Relaxed structures from a DFT study of the hcp Ti(0001) / hcp Ru(0001) junction

They can include metastable forms and reference structures, such as a clean host or a free molecule. Learned potentials proposed many of the starting structures, and made any amorphous part.

The stack (Ru80Ti65), relaxed in r2SCAN under constraints:
145
Lattice="10.7009 0 0 -5.3505 9.2673 0 0 0 34" pbc="T T F"
Ti 6.174 0.238 6.5
Ti 3.293 0.95 6.5
Ti 0.412 1.663 6.5
Ti 8.231 2.376 6.5
Ti 5.35 3.089 6.5
Ti 2.469 3.802 6.5
Ti -0.412 4.515 6.5
Ti 7.408 5.228 6.5
Ti 4.527 5.941 6.5
Ti 1.646 6.653 6.5
Ti -1.235 7.366 6.5
Ti -4.116 8.079 6.5
Ti 3.704 8.792 6.5
Ti 0 0 8.8
Ti 7.82 0.713 8.8
Ti 4.939 1.426 8.8
Ti 2.058 2.139 8.8
Ti -0.823 2.851 8.8
Ti 6.997 3.564 8.8
Ti 4.116 4.277 8.8
Ti 1.235 4.99 8.8
Ti -1.646 5.703 8.8
Ti 6.174 6.416 8.8
Ti 3.293 7.129 8.8
Ti 0.412 7.842 8.8
Ti -2.469 8.554 8.8
Ti 6.175 0.237 11.128
Ti 3.293 0.949 11.124
Ti 0.409 1.666 11.127
Ti 8.231 2.374 11.137
Ti 5.356 3.087 11.126
Ti 2.467 3.802 11.128
Ti -0.412 4.515 11.137
Ti 7.408 5.227 11.136
Ti 4.522 5.944 11.144
Ti 1.654 6.654 11.144
Ti -1.238 7.36 11.126
Ti -4.116 8.077 11.129
Ti 3.703 8.783 11.145
Ti 0.029 0.029 13.414
Ti 7.828 0.702 13.435
Ti 4.959 1.417 13.408
Ti 2.054 2.16 13.407
Ti -0.817 2.853 13.448
Ti 6.993 3.559 13.449
Ti 4.125 4.234 13.411
Ti 1.235 5.002 13.436
Ti 6.158 6.412 13.435
Ti 0.368 7.851 13.412
Ti -2.488 8.54 13.409
Ti -1.653 5.709 13.453
Ti 3.289 7.128 13.463
Ti 6.243 0.287 15.719
Ti 3.294 0.952 15.678
Ti 8.284 2.405 15.747
Ti 2.394 3.839 15.721
Ti 7.4 5.17 15.749
Ti 4.482 5.782 15.732
Ti 1.522 6.761 15.735
Ti -4.108 7.991 15.723
Ti 3.861 8.84 15.736
Ti 0.485 1.715 15.752
Ti 5.361 3.005 15.752
Ti -0.462 4.545 15.751
Ti -1.312 7.4 15.755
Ru -0.761 1.705 17.863
Ru 2.001 1.718 17.888
Ru 4.631 1.708 17.89
Ru 7.264 1.717 17.874
Ru -2.037 4.044 17.912
Ru 0.675 3.994 17.874
Ru 3.377 4.037 17.895
Ru 6.003 4.106 17.864
Ru -0.647 6.317 17.869
Ru -3.343 6.416 17.88
Ru 0.604 8.625 17.898
Ru -4.737 8.735 17.9
Ru -2.039 8.702 17.887
Ru 2.05 6.293 17.962
Ru 4.683 6.452 17.961
Ru 3.224 8.653 17.972
Ru 1.978 0.181 20.066
Ru 4.658 0.18 20.066
Ru 7.31 0.192 20.094
Ru 9.989 0.187 20.085
Ru 0.628 2.485 20.056
Ru 3.318 2.502 20.064
Ru 5.987 2.518 20.056
Ru 8.651 2.499 20.053
Ru -0.687 4.801 20.05
Ru 1.981 4.794 20.09
Ru 4.668 4.828 20.082
Ru 7.338 4.83 20.052
Ru -2.012 7.128 20.058
Ru 0.648 7.116 20.083
Ru 3.32 7.132 20.106
Ru 6.012 7.145 20.092
Ru -0.703 1.732 22.191
Ru 1.978 1.726 22.194
Ru 4.654 1.728 22.193
Ru 7.321 1.734 22.197
Ru -2.034 4.044 22.196
Ru 0.639 4.033 22.197
Ru 3.323 4.039 22.198
Ru 5.999 4.046 22.191
Ru -3.361 6.363 22.197
Ru -0.697 6.352 22.192
Ru 1.977 6.351 22.211
Ru 4.663 6.362 22.212
Ru -4.709 8.685 22.199
Ru -2.033 8.676 22.194
Ru 0.634 8.673 22.2
Ru 3.311 8.683 22.213
Ru 1.979 0.182 24.34
Ru 4.654 0.182 24.34
Ru 7.33 0.182 24.34
Ru 10.005 0.182 24.34
Ru 0.642 2.499 24.34
Ru 3.317 2.499 24.34
Ru 5.992 2.499 24.34
Ru 8.667 2.499 24.34
Ru -0.696 4.816 24.34
Ru 1.979 4.816 24.34
Ru 4.654 4.816 24.34
Ru 7.33 4.816 24.34
Ru -2.034 7.133 24.34
Ru 0.642 7.133 24.34
Ru 3.317 7.133 24.34
Ru 5.992 7.133 24.34
Ru -0.696 1.727 26.483
Ru 1.979 1.727 26.483
Ru 4.655 1.727 26.483
Ru 7.33 1.727 26.483
Ru -2.034 4.044 26.483
Ru 0.642 4.044 26.483
Ru 3.317 4.044 26.483
Ru 5.992 4.044 26.483
Ru -3.371 6.36 26.483
Ru -0.696 6.36 26.483
Ru 1.979 6.36 26.483
Ru 4.654 6.36 26.483
Ru -4.709 8.677 26.483
Ru -2.034 8.677 26.483
Ru 0.642 8.677 26.483
Ru 3.317 8.677 26.483

The stack (Ru80Ti65), relaxed in r2SCAN under constraints:
145
Lattice="10.7009 0 0 -5.3505 9.2673 0 0 0 34" pbc="T T F"
Ti 6.174 0.238 6.5
Ti 3.293 0.95 6.5
Ti 0.412 1.663 6.5
Ti 8.231 2.376 6.5
Ti 5.35 3.089 6.5
Ti 2.469 3.802 6.5
Ti -0.412 4.515 6.5
Ti 7.408 5.228 6.5
Ti 4.527 5.941 6.5
Ti 1.646 6.653 6.5
Ti -1.235 7.366 6.5
Ti -4.116 8.079 6.5
Ti 3.704 8.792 6.5
Ti 0 0 8.8
Ti 7.82 0.713 8.8
Ti 4.939 1.426 8.8
Ti 2.058 2.139 8.8
Ti -0.823 2.851 8.8
Ti 6.997 3.564 8.8
Ti 4.116 4.277 8.8
Ti 1.235 4.99 8.8
Ti -1.646 5.703 8.8
Ti 6.174 6.416 8.8
Ti 3.293 7.129 8.8
Ti 0.412 7.842 8.8
Ti -2.469 8.554 8.8
Ti 6.172 0.249 11.139
Ti 0.417 1.663 11.132
Ti 8.234 2.371 11.122
Ti 5.349 3.083 11.133
Ti 2.46 3.792 11.139
Ti -0.409 4.518 11.123
Ti 7.404 5.227 11.123
Ti 4.527 5.949 11.134
Ti 1.655 6.647 11.133
Ti -1.238 7.369 11.132
Ti -4.105 8.074 11.139
Ti 3.696 8.786 11.133
Ti 3.293 0.949 11.164
Ti 10.685 0.003 13.413
Ti 7.818 0.714 13.434
Ti -0.845 2.848 13.4
Ti 7.004 3.584 13.4
Ti 4.124 4.287 13.412
Ti 1.234 4.988 13.433
Ti -1.634 5.686 13.401
Ti 6.173 6.416 13.433
Ti 0.415 7.828 13.411
Ti 4.941 1.434 13.454
Ti 2.047 2.135 13.454
Ti 3.291 7.13 13.474
Ti -2.466 8.546 13.453
Ti 6.19 0.109 15.73
Ti 0.33 1.732 15.716
Ti 8.175 2.367 15.722
Ti 5.453 3.126 15.715
Ti 2.57 3.882 15.731
Ti -0.374 4.469 15.723
Ti 7.43 5.283 15.724
Ti -1.255 7.262 15.715
Ti -4.237 8.127 15.733
Ti 3.29 0.951 15.806
Ti 4.539 5.96 15.76
Ti 1.653 6.632 15.758
Ti 3.679 8.794 15.76
Ru 8.681 0.961 17.85
Ru 5.973 5.549 17.846
Ru 0.599 5.597 17.849
Ru 0.667 0.873 17.89
Ru 5.958 1.045 17.892
Ru -0.741 3.247 17.901
Ru 1.886 3.196 17.891
Ru 4.553 3.264 17.891
Ru 7.315 3.296 17.899
Ru -2.021 5.563 17.9
Ru 3.248 5.577 17.901
Ru -3.289 7.865 17.887
Ru 1.987 7.945 17.903
Ru 4.668 7.855 17.905
Ru -0.666 7.97 17.889
Ru 3.301 0.946 18.111
Ru -0.697 1.706 20.069
Ru 1.945 1.722 20.125
Ru 4.653 1.737 20.124
Ru 7.328 1.72 20.064
Ru -2.048 4.036 20.063
Ru 0.622 4.046 20.064
Ru 3.281 4.042 20.085
Ru 5.96 4.033 20.069
Ru -3.391 6.343 20.062
Ru 4.634 6.338 20.051
Ru -0.704 6.37 20.068
Ru 1.957 6.366 20.051
Ru -4.716 8.648 20.084
Ru -2.038 8.651 20.125
Ru 0.644 8.686 20.085
Ru 3.319 8.672 20.051
Ru 0.619 0.935 22.209
Ru 3.302 0.947 22.231
Ru 8.655 0.947 22.195
Ru 5.989 0.951 22.21
Ru -0.713 3.263 22.197
Ru 1.955 3.272 22.211
Ru 4.634 3.277 22.209
Ru 7.314 3.266 22.196
Ru -2.046 5.58 22.197
Ru 0.626 5.583 22.195
Ru 3.295 5.586 22.199
Ru 5.976 5.578 22.195
Ru -3.388 7.886 22.21
Ru -0.697 7.895 22.209
Ru 1.973 7.9 22.199
Ru 4.639 7.889 22.198
Ru -0.71 1.72 24.345
Ru 1.965 1.72 24.345
Ru 4.64 1.72 24.345
Ru 7.315 1.72 24.345
Ru -2.048 4.036 24.345
Ru 0.627 4.036 24.345
Ru 3.302 4.036 24.345
Ru 5.978 4.036 24.345
Ru -3.386 6.353 24.345
Ru -0.71 6.353 24.345
Ru 1.965 6.353 24.345
Ru 4.64 6.353 24.345
Ru -4.723 8.67 24.345
Ru -2.048 8.67 24.345
Ru 0.627 8.67 24.345
Ru 3.302 8.67 24.345
Ru 0.627 0.947 26.489
Ru 3.302 0.947 26.489
Ru 5.978 0.947 26.489
Ru 8.653 0.947 26.489
Ru -0.71 3.264 26.489
Ru 1.965 3.264 26.489
Ru 4.64 3.264 26.489
Ru 7.315 3.264 26.489
Ru -2.048 5.581 26.489
Ru 0.627 5.581 26.489
Ru 3.302 5.581 26.489
Ru 5.978 5.581 26.489
Ru -3.386 7.898 26.489
Ru -0.71 7.898 26.489
Ru 1.965 7.898 26.489
Ru 4.64 7.898 26.489

The stack (Ru80Ti65), relaxed in r2SCAN under constraints:
145
Lattice="10.7009 0 0 -5.3505 9.2673 0 0 0 34" pbc="T T F"
Ti 6.174 0.238 6.5
Ti 3.293 0.95 6.5
Ti 0.412 1.663 6.5
Ti 8.231 2.376 6.5
Ti 5.35 3.089 6.5
Ti 2.469 3.802 6.5
Ti -0.412 4.515 6.5
Ti 7.408 5.228 6.5
Ti 4.527 5.941 6.5
Ti 1.646 6.653 6.5
Ti -1.235 7.366 6.5
Ti -4.116 8.079 6.5
Ti 3.704 8.792 6.5
Ti 0 0 8.8
Ti 7.82 0.713 8.8
Ti 4.939 1.426 8.8
Ti 2.058 2.139 8.8
Ti -0.823 2.851 8.8
Ti 6.997 3.564 8.8
Ti 4.116 4.277 8.8
Ti 1.235 4.99 8.8
Ti -1.646 5.703 8.8
Ti 6.174 6.416 8.8
Ti 3.293 7.129 8.8
Ti 0.412 7.842 8.8
Ti -2.469 8.554 8.8
Ti 6.179 0.235 11.131
Ti 3.29 0.952 11.123
Ti 0.412 1.664 11.134
Ti 8.23 2.375 11.138
Ti 5.351 3.096 11.135
Ti 2.473 3.801 11.149
Ti -0.408 4.508 11.132
Ti 7.407 5.224 11.128
Ti 4.529 5.938 11.142
Ti 1.644 6.649 11.142
Ti -1.23 7.367 11.122
Ti -4.117 8.076 11.123
Ti 3.699 8.793 11.133
Ti -0.001 0.009 13.415
Ti 4.951 1.413 13.407
Ti 2.057 2.121 13.431
Ti 4.109 4.266 13.449
Ti 1.208 5.001 13.438
Ti -1.668 5.692 13.403
Ti 6.193 6.429 13.421
Ti 3.311 7.133 13.428
Ti 0.409 7.847 13.425
Ti -2.464 8.557 13.399
Ti 7.826 0.708 13.461
Ti -0.826 2.862 13.452
Ti 6.985 3.564 13.452
Ti 3.296 0.899 15.704
Ti 0.348 1.697 15.745
Ti 5.321 2.973 15.739
Ti 2.334 3.8 15.736
Ti -0.498 4.59 15.745
Ti 7.387 5.178 15.744
Ti 4.63 5.879 15.722
Ti 1.729 6.761 15.722
Ti -1.256 7.368 15.694
Ti -4.063 8.133 15.71
Ti 3.788 8.822 15.749
Ti 6.21 0.239 15.751
Ti 8.219 2.372 15.764
Ru 1.532 1.512 17.858
Ru 9.487 1.513 17.897
Ru 4.169 1.571 17.878
Ru 6.81 1.581 17.89
Ru 0.194 3.787 17.892
Ru 8.195 3.87 17.885
Ru 5.51 3.959 17.9
Ru 1.421 6.11 17.944
Ru -1.21 6.165 17.879
Ru 6.813 6.238 17.876
Ru -2.539 8.488 17.919
Ru 0.08 8.47 17.859
Ru 2.717 8.479 17.89
Ru 5.454 8.484 17.861
Ru 2.873 3.86 17.996
Ru 4.085 6.217 17.961
Ru 8.162 2.319 20.038
Ru 4.147 0.011 20.059
Ru 6.803 0.015 20.06
Ru 0.134 2.292 20.065
Ru 2.812 2.31 20.09
Ru 5.492 2.336 20.074
Ru -1.189 4.621 20.068
Ru 1.472 4.62 20.1
Ru 4.159 4.647 20.105
Ru 6.842 4.643 20.068
Ru -2.538 6.947 20.061
Ru 0.129 6.951 20.077
Ru 2.788 6.956 20.097
Ru 5.476 6.955 20.081
Ru -3.891 9.262 20.055
Ru 4.127 9.261 20.064
Ru 1.469 1.537 22.197
Ru 4.151 1.544 22.195
Ru 6.822 1.548 22.194
Ru 9.492 1.541 22.195
Ru 0.129 3.848 22.197
Ru 2.81 3.858 22.217
Ru 5.495 3.866 22.201
Ru 8.162 3.86 22.194
Ru -1.208 6.175 22.194
Ru 1.462 6.176 22.212
Ru 4.143 6.186 22.214
Ru 6.823 6.182 22.194
Ru -2.544 8.496 22.192
Ru 0.127 8.498 22.194
Ru 2.796 8.503 22.196
Ru 5.479 8.499 22.193
Ru 1.469 0 24.34
Ru 4.145 0 24.34
Ru 6.82 0 24.34
Ru 9.495 0 24.34
Ru 0.132 2.317 24.34
Ru 2.807 2.317 24.34
Ru 5.482 2.317 24.34
Ru 8.157 2.317 24.34
Ru -1.206 4.634 24.34
Ru 1.469 4.634 24.34
Ru 4.145 4.634 24.34
Ru 6.82 4.634 24.34
Ru -2.544 6.951 24.34
Ru 0.132 6.951 24.34
Ru 2.807 6.951 24.34
Ru 5.482 6.951 24.34
Ru 1.469 1.545 26.484
Ru 4.145 1.545 26.484
Ru 6.82 1.545 26.484
Ru 9.495 1.545 26.484
Ru 0.132 3.862 26.484
Ru 2.807 3.862 26.484
Ru 5.482 3.862 26.484
Ru 8.157 3.862 26.484
Ru -1.206 6.179 26.484
Ru 1.469 6.179 26.484
Ru 4.145 6.179 26.484
Ru 6.82 6.179 26.484
Ru -2.544 8.495 26.484
Ru 0.132 8.495 26.484
Ru 2.807 8.495 26.484
Ru 5.482 8.495 26.484

The stack (Ru80Ti66), relaxed in r2SCAN under constraints:
146
Lattice="10.7009 0 0 -5.3505 9.2673 0 0 0 34" pbc="T T F"
Ti 6.174 0.238 6.5
Ti 3.293 0.95 6.5
Ti 0.412 1.663 6.5
Ti 8.231 2.376 6.5
Ti 5.35 3.089 6.5
Ti 2.469 3.802 6.5
Ti -0.412 4.515 6.5
Ti 7.408 5.228 6.5
Ti 4.527 5.941 6.5
Ti 1.646 6.653 6.5
Ti -1.235 7.366 6.5
Ti -4.116 8.079 6.5
Ti 3.704 8.792 6.5
Ti 0 0 8.8
Ti 7.82 0.713 8.8
Ti 4.939 1.426 8.8
Ti 2.058 2.139 8.8
Ti -0.823 2.851 8.8
Ti 6.997 3.564 8.8
Ti 4.116 4.277 8.8
Ti 1.235 4.99 8.8
Ti -1.646 5.703 8.8
Ti 6.174 6.416 8.8
Ti 3.293 7.129 8.8
Ti 0.412 7.842 8.8
Ti -2.469 8.554 8.8
Ti 3.31 0.937 11.134
Ti 2.47 3.78 11.137
Ti -0.424 4.524 11.137
Ti 7.396 5.222 11.134
Ti 1.669 6.659 11.139
Ti -4.112 8.077 11.142
Ti 3.714 8.806 11.133
Ti 6.186 0.228 11.158
Ti 0.428 1.655 11.153
Ti 8.237 2.385 11.158
Ti 5.344 3.083 11.157
Ti 4.532 5.953 11.151
Ti -1.242 7.357 11.152
Ti 7.807 0.76 13.436
Ti 5.004 1.417 13.439
Ti 2.126 2.094 13.424
Ti -0.731 2.872 13.396
Ti 6.965 3.519 13.437
Ti 4.056 4.341 13.395
Ti 1.241 4.987 13.367
Ti -1.706 5.669 13.424
Ti 3.307 7.2 13.424
Ti 0.394 7.753 13.399
Ti 6.216 6.377 13.463
Ti -2.449 8.601 13.462
Ti 5.308 9.252 13.463
Ti 6.602 1.899 15.696
Ti -4.103 8.073 15.689
Ti 3.419 1.019 15.795
Ti 0.613 1.484 15.8
Ti 2.194 3.736 15.787
Ti -0.306 4.796 15.788
Ti 7.435 5.084 15.795
Ti 4.596 6.179 15.798
Ti 1.858 6.428 15.789
Ti -1.463 7.29 15.796
Ti 3.593 8.847 15.795
Ti 8.911 2.563 15.89
Ti 4.867 3.556 15.879
Ti 0.674 8.833 15.891
Ru 2.605 2.62 17.934
Ru -1.471 4.996 17.934
Ru 3.866 4.961 17.95
Ru 2.627 7.34 17.935
Ru 1.289 0.318 17.96
Ru 3.969 0.27 17.99
Ru 6.664 0.373 18.045
Ru 9.334 0.43 17.989
Ru 5.255 2.612 18.044
Ru -0.073 2.734 17.953
Ru 7.895 2.708 18.045
Ru 1.252 4.986 18.021
Ru 6.509 4.992 17.989
Ru -2.805 7.29 17.96
Ru -0.034 7.259 17.95
Ru 5.278 7.348 17.96
Ru 1.249 1.897 20.132
Ru -0.096 4.223 20.129
Ru 2.589 4.197 20.129
Ru -1.417 6.531 20.132
Ru 1.268 6.535 20.128
Ru 3.929 6.524 20.13
Ru 6.597 6.526 20.143
Ru -2.751 8.842 20.144
Ru 5.267 8.854 20.144
Ru 3.922 1.875 20.157
Ru 6.604 1.894 20.201
Ru 9.284 1.914 20.152
Ru 5.247 4.207 20.152
Ru 7.927 4.23 20.158
Ru -0.07 8.832 20.152
Ru 2.613 8.849 20.157
Ru 3.933 0.342 22.279
Ru 6.612 0.344 22.291
Ru 1.258 0.353 22.27
Ru 9.289 0.358 22.279
Ru -0.079 2.677 22.27
Ru 2.587 2.666 22.269
Ru 5.259 2.666 22.291
Ru 7.947 2.677 22.291
Ru -1.419 4.991 22.269
Ru 1.255 4.985 22.268
Ru 3.921 4.984 22.27
Ru 6.596 4.987 22.279
Ru -2.758 7.298 22.27
Ru -0.077 7.294 22.27
Ru 2.598 7.298 22.269
Ru 5.265 7.303 22.27
Ru 1.256 1.895 24.416
Ru 3.931 1.895 24.416
Ru 6.606 1.895 24.416
Ru 9.281 1.895 24.416
Ru -0.082 4.212 24.416
Ru 2.593 4.212 24.416
Ru 5.269 4.212 24.416
Ru 7.944 4.212 24.416
Ru -1.419 6.529 24.416
Ru 1.256 6.529 24.416
Ru 3.931 6.529 24.416
Ru 6.606 6.529 24.416
Ru -2.757 8.846 24.416
Ru -0.082 8.846 24.416
Ru 2.593 8.846 24.416
Ru 5.269 8.846 24.416
Ru 1.256 0.351 26.559
Ru 3.931 0.351 26.559
Ru 6.606 0.351 26.559
Ru 9.281 0.351 26.559
Ru -0.082 2.668 26.559
Ru 2.593 2.668 26.559
Ru 5.269 2.668 26.559
Ru 7.944 2.668 26.559
Ru -1.419 4.984 26.559
Ru 1.256 4.984 26.559
Ru 3.931 4.984 26.559
Ru 6.606 4.984 26.559
Ru -2.757 7.301 26.559
Ru -0.082 7.301 26.559
Ru 2.593 7.301 26.559
Ru 5.269 7.301 26.559

The stack (Ru80Ti65, net moment 16.5 μB), relaxed in r2SCAN under constraints:
145
Lattice="10.7009 0 0 -5.3505 9.2673 0 0 0 34" pbc="T T F"
Ti 6.174 0.238 6.5
Ti 3.293 0.95 6.5
Ti 0.412 1.663 6.5
Ti 8.231 2.376 6.5
Ti 5.35 3.089 6.5
Ti 2.469 3.802 6.5
Ti -0.412 4.515 6.5
Ti 7.408 5.228 6.5
Ti 4.527 5.941 6.5
Ti 1.646 6.653 6.5
Ti -1.235 7.366 6.5
Ti -4.116 8.079 6.5
Ti 3.704 8.792 6.5
Ti 0 0 8.8
Ti 7.82 0.713 8.8
Ti 4.939 1.426 8.8
Ti 2.058 2.139 8.8
Ti -0.823 2.851 8.8
Ti 6.997 3.564 8.8
Ti 4.116 4.277 8.8
Ti 1.235 4.99 8.8
Ti -1.646 5.703 8.8
Ti 6.174 6.416 8.8
Ti 3.293 7.129 8.8
Ti 0.412 7.842 8.8
Ti -2.469 8.554 8.8
Ti 8.235 2.371 11.142
Ti -0.407 4.517 11.142
Ti 7.406 5.227 11.142
Ti 6.173 0.249 11.16
Ti 3.295 0.949 11.188
Ti 0.418 1.663 11.153
Ti 5.351 3.083 11.153
Ti 2.462 3.793 11.16
Ti 4.529 5.948 11.154
Ti 1.656 6.647 11.153
Ti -1.237 7.368 11.153
Ti -4.103 8.074 11.161
Ti 3.698 8.787 11.153
Ti 10.688 0.002 13.435
Ti -0.843 2.848 13.423
Ti 7.006 3.584 13.423
Ti 4.126 4.286 13.435
Ti -1.631 5.685 13.424
Ti 0.417 7.829 13.434
Ti 7.821 0.715 13.456
Ti 4.945 1.435 13.476
Ti 2.048 2.136 13.477
Ti 1.236 4.987 13.456
Ti 6.176 6.415 13.455
Ti 3.294 7.13 13.495
Ti -2.462 8.545 13.476
Ti 0.333 1.732 15.741
Ti 8.177 2.368 15.748
Ti 5.456 3.126 15.741
Ti -0.37 4.469 15.749
Ti 7.433 5.283 15.749
Ti -1.251 7.26 15.741
Ti 6.193 0.109 15.757
Ti 3.296 0.95 15.831
Ti 2.573 3.881 15.757
Ti 4.542 5.96 15.785
Ti 1.656 6.631 15.783
Ti -4.235 8.127 15.758
Ti 3.681 8.794 15.785
Ru 0.666 0.875 17.917
Ru 5.957 1.047 17.918
Ru 8.68 0.962 17.875
Ru -0.742 3.248 17.927
Ru 1.885 3.198 17.916
Ru 4.552 3.266 17.916
Ru 7.314 3.298 17.925
Ru -2.022 5.565 17.926
Ru 0.598 5.599 17.874
Ru 3.248 5.578 17.926
Ru 5.973 5.551 17.871
Ru -3.289 7.867 17.914
Ru 1.986 7.947 17.929
Ru 4.667 7.857 17.93
Ru -0.667 7.972 17.916
Ru 3.3 0.948 18.137
Ru -0.698 1.708 20.094
Ru 4.652 1.739 20.149
Ru 7.327 1.721 20.089
Ru -2.049 4.038 20.089
Ru 0.621 4.048 20.089
Ru 3.28 4.044 20.11
Ru 5.96 4.035 20.094
Ru -3.392 6.345 20.087
Ru 4.633 6.34 20.075
Ru -0.705 6.371 20.093
Ru 1.956 6.368 20.076
Ru -4.717 8.649 20.109
Ru -2.039 8.653 20.15
Ru 0.644 8.688 20.11
Ru 3.318 8.673 20.076
Ru 1.944 1.723 20.15
Ru 0.618 0.937 22.233
Ru 8.654 0.948 22.219
Ru 5.988 0.953 22.234
Ru -0.714 3.265 22.221
Ru 1.955 3.274 22.234
Ru 4.634 3.279 22.232
Ru 7.314 3.268 22.22
Ru -2.046 5.582 22.22
Ru 0.625 5.585 22.219
Ru 3.294 5.588 22.222
Ru 5.975 5.58 22.219
Ru -3.389 7.888 22.234
Ru -0.697 7.897 22.232
Ru 1.972 7.902 22.222
Ru 4.638 7.891 22.222
Ru 3.301 0.949 22.255
Ru -0.711 1.721 24.368
Ru 1.964 1.721 24.368
Ru 4.639 1.721 24.368
Ru 7.315 1.721 24.368
Ru -2.049 4.038 24.368
Ru 0.627 4.038 24.368
Ru 3.302 4.038 24.368
Ru 5.977 4.038 24.368
Ru -3.386 6.355 24.368
Ru -0.711 6.355 24.368
Ru 1.964 6.355 24.368
Ru 4.639 6.355 24.368
Ru -4.724 8.672 24.368
Ru -2.049 8.672 24.368
Ru 0.627 8.672 24.368
Ru 3.302 8.672 24.368
Ru 0.627 0.949 26.512
Ru 3.302 0.949 26.512
Ru 5.977 0.949 26.512
Ru 8.652 0.949 26.512
Ru -0.711 3.266 26.512
Ru 1.964 3.266 26.512
Ru 4.639 3.266 26.512
Ru 7.315 3.266 26.512
Ru -2.049 5.583 26.512
Ru 0.627 5.583 26.512
Ru 3.302 5.583 26.512
Ru 5.977 5.583 26.512
Ru -3.386 7.9 26.512
Ru -0.711 7.9 26.512
Ru 1.964 7.9 26.512
Ru 4.639 7.9 26.512

The stack (Ru80Ti65, net moment 16.6 μB), relaxed in r2SCAN under constraints:
145
Lattice="10.7009 0 0 -5.3505 9.2673 0 0 0 34" pbc="T T F"
Ti 6.174 0.238 6.5
Ti 3.293 0.95 6.5
Ti 0.412 1.663 6.5
Ti 8.231 2.376 6.5
Ti 5.35 3.089 6.5
Ti 2.469 3.802 6.5
Ti -0.412 4.515 6.5
Ti 7.408 5.228 6.5
Ti 4.527 5.941 6.5
Ti 1.646 6.653 6.5
Ti -1.235 7.366 6.5
Ti -4.116 8.079 6.5
Ti 3.704 8.792 6.5
Ti 0 0 8.8
Ti 7.82 0.713 8.8
Ti 4.939 1.426 8.8
Ti 2.058 2.139 8.8
Ti -0.823 2.851 8.8
Ti 6.997 3.564 8.8
Ti 4.116 4.277 8.8
Ti 1.235 4.99 8.8
Ti -1.646 5.703 8.8
Ti 6.174 6.416 8.8
Ti 3.293 7.129 8.8
Ti 0.412 7.842 8.8
Ti -2.469 8.554 8.8
Ti 6.177 0.237 11.148
Ti 3.295 0.949 11.142
Ti 0.411 1.666 11.146
Ti 5.357 3.087 11.146
Ti 2.469 3.802 11.148
Ti -1.237 7.36 11.146
Ti -4.115 8.077 11.149
Ti 8.233 2.374 11.157
Ti -0.411 4.515 11.156
Ti 7.41 5.227 11.156
Ti 4.523 5.943 11.165
Ti 1.655 6.655 11.166
Ti 3.706 8.783 11.166
Ti 0.032 0.03 13.436
Ti 4.961 1.416 13.43
Ti 2.058 2.16 13.429
Ti 4.128 4.234 13.433
Ti 0.37 7.851 13.434
Ti -2.486 8.541 13.43
Ti 7.83 0.701 13.457
Ti -0.814 2.852 13.47
Ti 6.995 3.558 13.471
Ti 1.239 5.001 13.458
Ti -1.65 5.709 13.475
Ti 6.161 6.413 13.457
Ti 3.292 7.128 13.485
Ti 6.247 0.287 15.744
Ti 3.298 0.952 15.702
Ti 2.397 3.839 15.746
Ti -4.105 7.99 15.749
Ti 0.489 1.715 15.777
Ti 8.288 2.405 15.771
Ti 5.363 3.004 15.777
Ti -0.459 4.546 15.775
Ti 7.402 5.17 15.774
Ti 4.486 5.781 15.757
Ti 1.524 6.761 15.76
Ti -1.31 7.401 15.779
Ti 3.865 8.84 15.761
Ru -0.759 1.707 17.887
Ru 2.004 1.72 17.913
Ru 4.633 1.709 17.915
Ru 7.266 1.719 17.899
Ru -2.034 4.045 17.938
Ru 0.678 3.995 17.899
Ru 3.38 4.038 17.921
Ru 6.005 4.107 17.888
Ru -0.645 6.318 17.893
Ru -3.34 6.417 17.905
Ru 0.607 8.626 17.924
Ru -4.734 8.736 17.925
Ru -2.037 8.704 17.912
Ru 2.052 6.294 17.987
Ru 4.686 6.454 17.985
Ru 3.226 8.654 17.997
Ru 1.98 0.183 20.091
Ru 4.66 0.181 20.091
Ru 7.313 0.193 20.119
Ru 9.992 0.189 20.109
Ru 0.63 2.486 20.08
Ru 3.32 2.503 20.089
Ru 5.99 2.519 20.08
Ru 8.654 2.501 20.077
Ru -0.685 4.802 20.074
Ru 1.984 4.796 20.115
Ru 4.67 4.83 20.107
Ru 7.341 4.832 20.076
Ru -2.01 7.13 20.082
Ru 0.65 7.118 20.108
Ru 3.322 7.134 20.13
Ru 6.014 7.147 20.116
Ru -0.7 1.733 22.214
Ru 1.98 1.728 22.217
Ru 4.657 1.73 22.217
Ru 7.324 1.736 22.22
Ru -2.032 4.045 22.219
Ru 0.642 4.034 22.22
Ru 3.326 4.041 22.221
Ru 6.002 4.047 22.214
Ru -3.358 6.365 22.22
Ru -0.694 6.353 22.215
Ru 1.98 6.353 22.234
Ru 4.666 6.364 22.235
Ru -4.706 8.686 22.223
Ru -2.03 8.677 22.217
Ru 0.637 8.674 22.223
Ru 3.313 8.684 22.236
Ru 1.982 0.184 24.363
Ru 4.657 0.184 24.363
Ru 7.332 0.184 24.363
Ru 10.007 0.184 24.363
Ru 0.644 2.501 24.363
Ru 3.319 2.501 24.363
Ru 5.995 2.501 24.363
Ru 8.67 2.501 24.363
Ru -0.693 4.817 24.363
Ru 1.982 4.817 24.363
Ru 4.657 4.817 24.363
Ru 7.332 4.817 24.363
Ru -2.031 7.134 24.363
Ru 0.644 7.134 24.363
Ru 3.319 7.134 24.363
Ru 5.995 7.134 24.363
Ru -0.693 1.728 26.506
Ru 1.982 1.728 26.506
Ru 4.657 1.728 26.506
Ru 7.332 1.728 26.506
Ru -2.031 4.045 26.506
Ru 0.644 4.045 26.506
Ru 3.319 4.045 26.506
Ru 5.995 4.045 26.506
Ru -3.369 6.362 26.506
Ru -0.693 6.362 26.506
Ru 1.982 6.362 26.506
Ru 4.657 6.362 26.506
Ru -4.706 8.679 26.506
Ru -2.031 8.679 26.506
Ru 0.644 8.679 26.506
Ru 3.319 8.679 26.506
